Relaxed structures: P63/mmc C(0001) on P4/nmm LaOCl(001)

10 cells of C(0001) on 3 of LaOCl(001), with [1-100] along [100]; the film is strained by +0.1% and −3.6% in the plane and −0.1% along its normal. The learned potential PET-MAD placed the film on the substrate, for up to three pairs of terminations. DFT then relaxed up to 6 Å on each side of the interface, with the rest of the substrate held and the rest of the film rigid, and the same atoms of each slab alone.

The interface (C80Cl18La18O18), relaxed in r2SCAN+rVV10:
134
Lattice="4.0991 0 0 0 12.2973 0 0 0 46.08" pbc="T T F"
Cl 2.048 0.003 6.583
Cl 2.048 4.102 6.583
Cl 2.048 8.201 6.583
La 0.003 2.049 7.996
La 0.003 6.148 7.996
La 0.003 10.247 7.996
O 0.005 0.001 9.211
O 2.054 2.05 9.208
O 0.005 4.1 9.211
O 2.054 6.149 9.208
O 0.005 8.199 9.211
O 2.054 10.248 9.208
La 2.052 0.002 10.418
La 2.052 4.101 10.418
La 2.052 8.2 10.418
Cl 0 2.05 11.771
Cl 0 6.149 11.771
Cl 0 10.248 11.771
Cl 2.05 0 13.574
Cl 2.05 4.099 13.574
Cl 2.05 8.198 13.574
La 0 2.05 14.905
La 0 6.149 14.905
La 0 10.248 14.905
O 0 0 16.117
O 2.05 2.05 16.117
O 0 4.099 16.117
O 2.05 6.149 16.117
O 0 8.198 16.117
O 2.05 10.248 16.117
La 2.05 0 17.329
La 2.05 4.099 17.329
La 2.05 8.198 17.329
Cl 0 2.05 18.66
Cl 0 6.149 18.66
Cl 0 10.248 18.66
Cl 2.05 0 20.463
Cl 2.05 4.099 20.463
Cl 2.05 8.198 20.463
La 0 2.05 21.807
La 0 6.149 21.807
La 0 10.248 21.806
O 0 0 23.019
O 2.05 2.05 23.02
O 0 4.099 23.021
O 2.05 6.148 23.02
O 0 8.198 23.019
O 2.05 10.248 23.019
La 2.05 0 24.234
La 2.05 4.099 24.235
La 2.05 8.198 24.234
Cl 0 2.045 25.624
Cl 0 6.152 25.625
Cl 0 10.248 25.621
C 0.777 0.34 28.97
C 3.501 0.337 28.972
C 1.454 1.569 28.976
C 2.828 1.568 28.977
C 0.778 2.799 28.981
C 3.503 2.797 28.983
C 1.454 4.027 28.975
C 2.829 4.028 28.977
C 0.778 5.256 28.981
C 3.505 5.257 28.981
C 1.455 6.485 28.977
C 2.828 6.484 28.977
C 0.778 7.714 28.972
C 3.502 7.715 28.974
C 1.45 8.945 28.976
C 2.824 8.943 28.977
C 0.775 10.175 28.985
C 3.5 10.172 28.986
C 1.45 11.406 28.976
C 2.826 11.404 28.977
C 0.938 0.338 32.346
C 2.312 0.339 32.345
C 0.263 1.568 32.345
C 2.988 1.569 32.346
C 0.938 2.799 32.345
C 2.312 2.798 32.346
C 0.263 4.029 32.346
C 2.988 4.028 32.345
C 0.938 5.259 32.345
C 2.312 5.258 32.346
C 0.261 6.488 32.346
C 2.987 6.489 32.345
C 0.938 7.718 32.345
C 2.311 7.718 32.345
C 0.26 8.946 32.346
C 2.987 8.947 32.345
C 0.936 10.175 32.346
C 2.309 10.175 32.345
C 0.261 11.405 32.345
C 2.986 11.405 32.346
C 0.7 0.36 35.691
C 3.424 0.36 35.691
C 1.374 1.59 35.691
C 2.75 1.59 35.691
C 0.7 2.819 35.691
C 3.424 2.819 35.691
C 1.374 4.049 35.691
C 2.75 4.049 35.691
C 0.7 5.279 35.691
C 3.424 5.279 35.691
C 1.374 6.509 35.691
C 2.75 6.508 35.691
C 0.7 7.738 35.691
C 3.424 7.738 35.691
C 1.374 8.968 35.691
C 2.75 8.968 35.691
C 0.7 10.198 35.691
C 3.424 10.198 35.691
C 1.374 11.428 35.691
C 2.75 11.428 35.691
C 0.723 0.351 39.25
C 2.098 0.351 39.249
C 0.049 1.581 39.249
C 2.772 1.581 39.25
C 0.723 2.811 39.25
C 2.098 2.811 39.249
C 0.049 4.04 39.249
C 2.772 4.04 39.25
C 0.723 5.27 39.25
C 2.098 5.27 39.249
C 0.049 6.5 39.249
C 2.772 6.5 39.25
C 0.723 7.73 39.25
C 2.098 7.73 39.249
C 0.049 8.959 39.249
C 2.772 8.959 39.25
C 0.723 10.189 39.25
C 2.098 10.189 39.249
C 0.049 11.419 39.249
C 2.772 11.419 39.25

The strained slab of P63/mmc C(0001) alone (C80), relaxed in r2SCAN+rVV10:
80
Lattice="4.0991 0 0 0 12.2973 0 0 0 24" pbc="T T F"
C 0.853 0.328 6.956
C 3.578 0.328 6.951
C 1.529 1.558 6.954
C 2.903 1.558 6.954
C 0.85 2.788 6.954
C 3.576 2.787 6.955
C 1.527 4.016 6.955
C 2.901 4.017 6.952
C 0.851 5.245 6.953
C 3.576 5.248 6.954
C 1.527 6.473 6.953
C 2.902 6.479 6.955
C 0.854 7.706 6.955
C 3.578 7.707 6.953
C 1.528 8.936 6.955
C 2.902 8.937 6.953
C 0.855 10.167 6.953
C 3.579 10.166 6.955
C 1.53 11.398 6.955
C 2.904 11.395 6.953
C 1.039 0.375 10.341
C 2.413 0.371 10.336
C 0.363 1.602 10.34
C 3.09 1.601 10.337
C 1.04 2.829 10.336
C 2.413 2.829 10.341
C 0.364 4.057 10.337
C 3.089 4.058 10.34
C 1.038 5.288 10.34
C 2.415 5.29 10.337
C 0.366 6.519 10.339
C 3.09 6.521 10.338
C 1.039 7.75 10.339
C 2.413 7.75 10.339
C 0.364 8.979 10.338
C 3.089 8.98 10.338
C 1.038 10.208 10.338
C 2.413 10.21 10.34
C 0.367 11.441 10.338
C 3.09 11.439 10.34
C 0.929 0.357 13.727
C 3.653 0.357 13.727
C 1.603 1.586 13.727
C 2.979 1.586 13.727
C 0.929 2.816 13.727
C 3.653 2.816 13.727
C 1.603 4.046 13.727
C 2.979 4.046 13.727
C 0.929 5.276 13.727
C 3.653 5.276 13.727
C 1.603 6.505 13.727
C 2.979 6.505 13.727
C 0.929 7.735 13.727
C 3.653 7.735 13.727
C 1.603 8.965 13.727
C 2.979 8.965 13.727
C 0.929 10.194 13.727
C 3.653 10.194 13.727
C 1.603 11.424 13.727
C 2.979 11.424 13.727
C 0.952 0.348 17.286
C 2.328 0.348 17.285
C 0.278 1.578 17.285
C 3.001 1.578 17.286
C 0.952 2.807 17.286
C 2.328 2.807 17.285
C 0.278 4.037 17.285
C 3.001 4.037 17.286
C 0.952 5.267 17.286
C 2.328 5.267 17.285
C 0.278 6.497 17.285
C 3.001 6.497 17.286
C 0.952 7.726 17.286
C 2.328 7.726 17.285
C 0.278 8.956 17.285
C 3.001 8.956 17.286
C 0.952 10.186 17.286
C 2.328 10.186 17.285
C 0.278 11.415 17.285
C 3.001 11.415 17.286
